Relaxed crystal structures

VAs2 (C2/m), relaxed in r2SCAN:
{"group": "C2/m", "cell": {"a": 9.03, "b": 3.284, "c": 7.473, "beta": 119.94}, "sites": [["V", "4i", 0.8454, 0, 0.3054], ["As", "4i", 0.5962, 0, 0.3961], ["As", "4i", 0.1475, 0, 0.0345]]}

Ti4VW4 (I4/mmm), relaxed in r2SCAN:
{"group": "I4/mmm", "cell": {"a": 9.509, "c": 3.162}, "sites": [["V", "2a", 0, 0, 0], ["W", "8h", 0.3332, 0.3332, 0], ["Ti", "8i", 0.3194, 0, 0]]}

TaVW4Al2 (P-4m2), relaxed in r2SCAN:
{"group": "P-4m2", "cell": {"a": 5.01, "c": 4.9}, "sites": [["V", "1a", 0, 0, 0], ["Ta", "1d", 0, 0, 0.5], ["Al", "2g", 0, 0.5, 0.757], ["W", "4k", 0.2494, 0.5, 0.2521]]}

Ta3VRe2Al2 (C2), relaxed in r2SCAN:
{"group": "C2", "cell": {"a": 7.119, "b": 7.096, "c": 4.933, "beta": 90.18}, "sites": [["V", "2a", 0, 0, 0], ["Ta", "2b", 0, 0.002, 0.5], ["Ta", "4c", 0.8741, 0.377, 0.2515], ["Re", "4c", 0.1262, 0.6274, 0.2522], ["Al", "4c", 0.7486, 0.2505, 0.7564]]}

TaVW4Ga2 (P-4m2), relaxed in r2SCAN:
{"group": "P-4m2", "cell": {"a": 5.004, "c": 4.883}, "sites": [["V", "1a", 0, 0, 0], ["Ta", "1d", 0, 0, 0.5], ["Ga", "2g", 0, 0.5, 0.7573], ["W", "4k", 0.2496, 0.5, 0.2521]]}

Ta4V3W6Al3 (Pmm2), relaxed in r2SCAN:
{"group": "Pmm2", "cell": {"a": 5.043, "b": 5.045, "c": 9.867}, "sites": [["V", "1a", 0, 0, 0.003], ["Al", "1a", 0, 0, 0.503], ["Al", "1d", 0.5, 0.5, 0.2444], ["Al", "1d", 0.5, 0.5, 0.7493], ["V", "1b", 0, 0.5, 0.1193], ["Ta", "1b", 0, 0.5, 0.3713], ["V", "1b", 0, 0.5, 0.6273], ["Ta", "1b", 0, 0.5, 0.8785], ["W", "2e", 0.2473, 0, 0.2447], ["W", "2e", 0.2478, 0, 0.756], ["W", "2h", 0.5, 0.2492, -0.0012], ["Ta", "2h", 0.5, 0.2493, 0.499]]}

Ta3V2WSi (Cmm2), relaxed in r2SCAN:
{"group": "Cmm2", "cell": {"a": 4.891, "b": 8.756, "c": 5.085}, "sites": [["Si", "2b", 0, 0.5, 0], ["V", "4c", 0.25, 0.25, -0.0002], ["Ta", "4e", 0, 0.3326, 0.5022], ["Ta", "2a", 0, 0, 0.2604], ["W", "2a", 0, 0, 0.7553]]}

Ta5VIrAu (Pmm2), relaxed in r2SCAN:
{"group": "Pmm2", "cell": {"a": 5.139, "b": 5.145, "c": 5.086}, "sites": [["Ir", "1a", 0, 0, 0.005], ["Au", "1d", 0.5, 0.5, 0.5075], ["V", "1b", 0, 0.5, 0.2588], ["Ta", "1b", 0, 0.5, 0.7678], ["Ta", "2e", 0.2469, 0, 0.5039], ["Ta", "2h", 0.5, 0.2473, 0.0121]]}

Ta3V3IrAu (R3), relaxed in r2SCAN:
{"group": "R3", "cell": {"a": 7.059, "c": 8.712}, "sites": [["Ir", "3a", 0, 0, 0.003], ["Au", "3a", 0, 0, 0.5048], ["V", "9b", 0.0006, 0.7567, 0.2551], ["Ta", "9b", 0.3386, 0.9245, 0.4244]]}

HfTaV3W (P63mc), relaxed in r2SCAN:
{"group": "P6_3mc", "cell": {"a": 5.203, "c": 8.189}, "sites": [["W", "2a", 0, 0, 0], ["V", "6c", 0.8279, 0.1721, 0.2495], ["Hf", "2b", "1/3", "2/3", 0.0647], ["Ta", "2b", "1/3", "2/3", 0.4409]]}
